Relaxed structures from a DFT study of SiHF2 adsorbed on Ir(211)

They can include metastable forms and reference structures, such as a clean host or a free molecule. Learned potentials proposed many of the starting structures, and made any amorphous part.

A slab (F2HIr72Si), relaxed in rev-vdW-DF2 with the first 36 atoms held:
76
Lattice="10.5678 0 0 -2.1136 10.3543 0 0 0 25" pbc="T T F"
Ir 9.511 0.863 6
Ir 7.397 2.589 6
Ir 5.284 4.314 6
Ir 3.17 6.04 6
Ir 1.057 7.766 6
Ir -1.057 9.492 6
Ir 3.523 0 6.788
Ir 1.409 1.726 6.788
Ir -0.705 3.451 6.788
Ir 7.75 5.177 6.788
Ir 5.636 6.903 6.788
Ir 3.523 8.629 6.788
Ir 5.988 0.863 7.575
Ir 3.875 2.589 7.575
Ir 1.761 4.314 7.575
Ir -0.352 6.04 7.575
Ir 8.102 7.766 7.575
Ir 5.988 9.492 7.575
Ir 0 0 8.363
Ir 8.454 1.726 8.363
Ir 6.341 3.451 8.363
Ir 4.227 5.177 8.363
Ir 2.114 6.903 8.363
Ir 0 8.629 8.363
Ir 2.466 0.863 9.151
Ir 0.352 2.589 9.151
Ir 8.806 4.314 9.151
Ir 6.693 6.04 9.151
Ir 4.579 7.766 9.151
Ir 2.466 9.492 9.151
Ir 7.045 0 9.938
Ir 4.932 1.726 9.938
Ir 2.818 3.451 9.938
Ir 0.705 5.177 9.938
Ir -1.409 6.903 9.938
Ir 7.045 8.629 9.938
Ir 9.493 0.844 10.716
Ir 7.382 2.57 10.719
Ir 5.269 4.295 10.719
Ir 3.155 6.021 10.717
Ir 1.044 7.748 10.72
Ir -1.072 9.473 10.72
Ir 1.386 1.702 11.457
Ir 9.84 3.427 11.457
Ir 7.731 5.153 11.457
Ir 5.614 6.875 11.457
Ir 3.504 8.604 11.454
Ir 1.387 10.328 11.453
Ir -0.34 6.05 12.246
Ir 5.994 0.87 12.257
Ir 3.881 2.594 12.255
Ir 1.759 4.326 12.261
Ir 8.102 7.777 12.258
Ir 6.007 9.484 12.279
Ir 0.008 0.011 13.133
Ir 8.454 1.721 13.144
Ir 6.341 3.455 13.149
Ir 4.221 5.175 13.147
Ir -0.005 8.622 13.147
Ir 2.118 6.905 13.15
Ir 2.459 0.851 13.775
Ir 0.339 2.581 13.779
Ir 8.795 4.295 13.778
Ir 6.674 6.023 13.776
Ir 4.563 7.75 13.774
Ir 2.447 9.482 13.774
Ir 4.871 1.655 14.503
Ir 2.755 3.377 14.498
Ir 0.646 5.109 14.503
Ir 9.086 6.823 14.528
Ir 6.986 8.588 14.519
Ir 4.856 10.284 14.497
Si -1.439 7.795 16.645
F 7.759 8.7 16.905
F -0.26 8.858 16.901
H 9.146 6.856 17.803

A slab (F2HIr72Si), relaxed in rev-vdW-DF2 with the first 36 atoms held:
76
Lattice="10.5678 0 0 -2.1136 10.3543 0 0 0 25" pbc="T T F"
Ir 9.511 0.863 6
Ir 7.397 2.589 6
Ir 5.284 4.314 6
Ir 3.17 6.04 6
Ir 1.057 7.766 6
Ir -1.057 9.492 6
Ir 3.523 0 6.788
Ir 1.409 1.726 6.788
Ir -0.705 3.451 6.788
Ir 7.75 5.177 6.788
Ir 5.636 6.903 6.788
Ir 3.523 8.629 6.788
Ir 5.988 0.863 7.575
Ir 3.875 2.589 7.575
Ir 1.761 4.314 7.575
Ir -0.352 6.04 7.575
Ir 8.102 7.766 7.575
Ir 5.988 9.492 7.575
Ir 0 0 8.363
Ir 8.454 1.726 8.363
Ir 6.341 3.451 8.363
Ir 4.227 5.177 8.363
Ir 2.114 6.903 8.363
Ir 0 8.629 8.363
Ir 2.466 0.863 9.151
Ir 0.352 2.589 9.151
Ir 8.806 4.314 9.151
Ir 6.693 6.04 9.151
Ir 4.579 7.766 9.151
Ir 2.466 9.492 9.151
Ir 7.045 0 9.938
Ir 4.932 1.726 9.938
Ir 2.818 3.451 9.938
Ir 0.705 5.177 9.938
Ir -1.409 6.903 9.938
Ir 7.045 8.629 9.938
Ir 9.496 0.845 10.72
Ir 7.379 2.57 10.716
Ir 5.269 4.296 10.719
Ir 3.155 6.021 10.719
Ir 1.041 7.746 10.717
Ir -1.07 9.474 10.72
Ir 1.387 1.699 11.453
Ir 9.841 3.428 11.457
Ir 7.726 5.153 11.457
Ir 5.617 6.879 11.457
Ir 3.5 8.6 11.457
Ir 1.39 10.329 11.454
Ir 8.114 7.775 12.246
Ir 6.007 0.855 12.279
Ir 3.881 2.595 12.257
Ir 1.767 4.319 12.255
Ir -0.354 6.052 12.261
Ir 5.988 9.503 12.258
Ir 8.463 1.737 13.133
Ir 6.34 3.447 13.143
Ir 4.227 5.181 13.149
Ir 2.108 6.901 13.147
Ir 8.449 10.347 13.147
Ir 0.004 8.631 13.15
Ir 2.447 0.853 13.774
Ir 0.345 2.577 13.775
Ir 8.793 4.307 13.778
Ir 6.681 6.021 13.778
Ir 4.56 7.749 13.777
Ir 2.45 9.476 13.774
Ir 4.856 1.655 14.497
Ir 2.758 3.38 14.503
Ir 0.642 5.103 14.498
Ir 9.1 6.835 14.503
Ir 6.973 8.55 14.528
Ir 4.872 10.314 14.519
Si 7.02 9.531 16.641
F 7.752 0.062 16.906
F 10.298 0.257 16.887
H 7.059 8.597 17.802

A slab (F2HIr72Si), relaxed in rev-vdW-DF2 with the first 36 atoms held:
76
Lattice="10.5678 0 0 -2.1136 10.3543 0 0 0 25" pbc="T T F"
Ir 9.511 0.863 6
Ir 7.397 2.589 6
Ir 5.284 4.314 6
Ir 3.17 6.04 6
Ir 1.057 7.766 6
Ir -1.057 9.492 6
Ir 3.523 0 6.788
Ir 1.409 1.726 6.788
Ir -0.705 3.451 6.788
Ir 7.75 5.177 6.788
Ir 5.636 6.903 6.788
Ir 3.523 8.629 6.788
Ir 5.988 0.863 7.575
Ir 3.875 2.589 7.575
Ir 1.761 4.314 7.575
Ir -0.352 6.04 7.575
Ir 8.102 7.766 7.575
Ir 5.988 9.492 7.575
Ir 0 0 8.363
Ir 8.454 1.726 8.363
Ir 6.341 3.451 8.363
Ir 4.227 5.177 8.363
Ir 2.114 6.903 8.363
Ir 0 8.629 8.363
Ir 2.466 0.863 9.151
Ir 0.352 2.589 9.151
Ir 8.806 4.314 9.151
Ir 6.693 6.04 9.151
Ir 4.579 7.766 9.151
Ir 2.466 9.492 9.151
Ir 7.045 0 9.938
Ir 4.932 1.726 9.938
Ir 2.818 3.451 9.938
Ir 0.705 5.177 9.938
Ir -1.409 6.903 9.938
Ir 7.045 8.629 9.938
Ir 9.493 0.844 10.716
Ir 7.382 2.57 10.719
Ir 5.269 4.296 10.719
Ir 3.154 6.021 10.717
Ir 1.044 7.749 10.72
Ir -1.073 9.473 10.72
Ir 1.387 1.702 11.457
Ir 9.84 3.427 11.458
Ir 7.731 5.154 11.456
Ir 5.614 6.875 11.458
Ir 3.504 8.604 11.454
Ir 1.387 10.328 11.453
Ir -0.339 6.049 12.245
Ir 5.996 0.869 12.257
Ir 3.88 2.594 12.254
Ir 1.758 4.327 12.263
Ir 8.101 7.778 12.262
Ir 6.008 9.483 12.283
Ir 0.009 0.012 13.135
Ir 8.454 1.723 13.145
Ir 6.34 3.455 13.148
Ir 4.221 5.176 13.148
Ir -0.006 8.621 13.149
Ir 2.116 6.906 13.15
Ir 2.459 0.852 13.775
Ir 0.34 2.58 13.778
Ir 8.794 4.295 13.777
Ir 6.674 6.021 13.777
Ir 4.56 7.75 13.774
Ir 2.446 9.481 13.774
Ir 4.872 1.655 14.503
Ir 2.755 3.378 14.499
Ir 0.644 5.11 14.503
Ir 9.086 6.819 14.529
Ir 6.985 8.589 14.52
Ir 4.853 10.285 14.497
Si -1.545 7.729 16.674
F 7.601 8.575 16.89
H -0.498 8.713 17.065
F 8.954 6.631 17.844

A slab (F2HIr72Si), relaxed in rev-vdW-DF2 with the first 36 atoms held:
76
Lattice="10.5678 0 0 -2.1136 10.3543 0 0 0 25" pbc="T T F"
Ir 9.511 0.863 6
Ir 7.397 2.589 6
Ir 5.284 4.314 6
Ir 3.17 6.04 6
Ir 1.057 7.766 6
Ir -1.057 9.492 6
Ir 3.523 0 6.788
Ir 1.409 1.726 6.788
Ir -0.705 3.451 6.788
Ir 7.75 5.177 6.788
Ir 5.636 6.903 6.788
Ir 3.523 8.629 6.788
Ir 5.988 0.863 7.575
Ir 3.875 2.589 7.575
Ir 1.761 4.314 7.575
Ir -0.352 6.04 7.575
Ir 8.102 7.766 7.575
Ir 5.988 9.492 7.575
Ir 0 0 8.363
Ir 8.454 1.726 8.363
Ir 6.341 3.451 8.363
Ir 4.227 5.177 8.363
Ir 2.114 6.903 8.363
Ir 0 8.629 8.363
Ir 2.466 0.863 9.151
Ir 0.352 2.589 9.151
Ir 8.806 4.314 9.151
Ir 6.693 6.04 9.151
Ir 4.579 7.766 9.151
Ir 2.466 9.492 9.151
Ir 7.045 0 9.938
Ir 4.932 1.726 9.938
Ir 2.818 3.451 9.938
Ir 0.705 5.177 9.938
Ir -1.409 6.903 9.938
Ir 7.045 8.629 9.938
Ir 9.497 0.844 10.72
Ir 7.382 2.571 10.72
Ir 5.267 4.297 10.716
Ir 3.154 6.021 10.72
Ir 1.042 7.746 10.72
Ir -1.071 9.471 10.715
Ir 1.389 1.698 11.456
Ir 9.84 3.423 11.455
Ir 7.727 5.152 11.456
Ir 5.613 6.877 11.456
Ir 3.502 8.603 11.459
Ir 1.388 10.327 11.456
Ir 5.994 0.874 12.252
Ir 3.884 2.591 12.26
Ir 1.762 4.32 12.257
Ir -0.347 6.042 12.257
Ir 8.103 7.775 12.26
Ir 5.998 9.499 12.252
Ir 0.007 0.001 13.139
Ir 8.45 1.72 13.148
Ir 6.34 3.458 13.139
Ir 4.225 5.168 13.141
Ir 2.115 6.904 13.149
Ir -0.008 8.624 13.141
Ir 2.46 0.846 13.778
Ir 0.338 2.578 13.776
Ir 8.799 4.297 13.777
Ir 6.677 6.031 13.778
Ir 4.569 7.746 13.781
Ir 2.448 9.477 13.781
Ir 4.869 1.657 14.505
Ir 2.755 3.373 14.498
Ir 0.645 5.104 14.505
Ir 9.095 6.825 14.498
Ir 6.991 8.553 14.507
Ir 4.872 10.28 14.52
Si 7.796 0.903 16.495
F 9.397 0.811 16.69
F 7.468 2.473 16.672
H 7.202 0.225 17.686

A slab (F2HIr72Si), relaxed in rev-vdW-DF2 with the first 36 atoms held:
76
Lattice="10.5678 0 0 -2.1136 10.3543 0 0 0 25" pbc="T T F"
Ir 9.511 0.863 6
Ir 7.397 2.589 6
Ir 5.284 4.314 6
Ir 3.17 6.04 6
Ir 1.057 7.766 6
Ir -1.057 9.492 6
Ir 3.523 0 6.788
Ir 1.409 1.726 6.788
Ir -0.705 3.451 6.788
Ir 7.75 5.177 6.788
Ir 5.636 6.903 6.788
Ir 3.523 8.629 6.788
Ir 5.988 0.863 7.575
Ir 3.875 2.589 7.575
Ir 1.761 4.314 7.575
Ir -0.352 6.04 7.575
Ir 8.102 7.766 7.575
Ir 5.988 9.492 7.575
Ir 0 0 8.363
Ir 8.454 1.726 8.363
Ir 6.341 3.451 8.363
Ir 4.227 5.177 8.363
Ir 2.114 6.903 8.363
Ir 0 8.629 8.363
Ir 2.466 0.863 9.151
Ir 0.352 2.589 9.151
Ir 8.806 4.314 9.151
Ir 6.693 6.04 9.151
Ir 4.579 7.766 9.151
Ir 2.466 9.492 9.151
Ir 7.045 0 9.938
Ir 4.932 1.726 9.938
Ir 2.818 3.451 9.938
Ir 0.705 5.177 9.938
Ir -1.409 6.903 9.938
Ir 7.045 8.629 9.938
Ir 9.496 0.844 10.719
Ir 7.383 2.567 10.716
Ir 5.269 4.295 10.72
Ir 3.156 6.024 10.72
Ir 1.041 7.746 10.717
Ir -1.072 9.473 10.719
Ir 1.39 1.703 11.456
Ir 9.844 3.424 11.458
Ir 7.732 5.15 11.457
Ir 5.615 6.876 11.453
Ir 3.502 8.606 11.454
Ir 1.386 10.327 11.458
Ir 1.768 4.33 12.245
Ir 5.977 0.88 12.283
Ir 3.887 2.59 12.262
Ir -0.339 6.04 12.263
Ir 8.107 7.772 12.254
Ir 5.993 9.5 12.257
Ir 0.003 0 13.148
Ir 8.451 1.725 13.145
Ir 6.35 3.463 13.135
Ir 4.221 5.17 13.148
Ir 0 8.623 13.147
Ir 2.116 6.906 13.15
Ir 2.451 0.841 13.777
Ir 0.337 2.573 13.777
Ir 8.801 4.301 13.778
Ir 6.683 6.031 13.775
Ir 4.573 7.745 13.774
Ir 2.455 9.47 13.774
Ir 4.905 1.659 14.52
Ir 2.751 3.364 14.529
Ir 0.651 5.105 14.503
Ir 9.099 6.827 14.499
Ir 6.988 8.556 14.503
Ir 4.879 10.264 14.498
Si 3.663 3.49 16.669
F 4.761 2.253 16.892
H 4.434 4.706 17.046
F 2.603 3.226 17.847
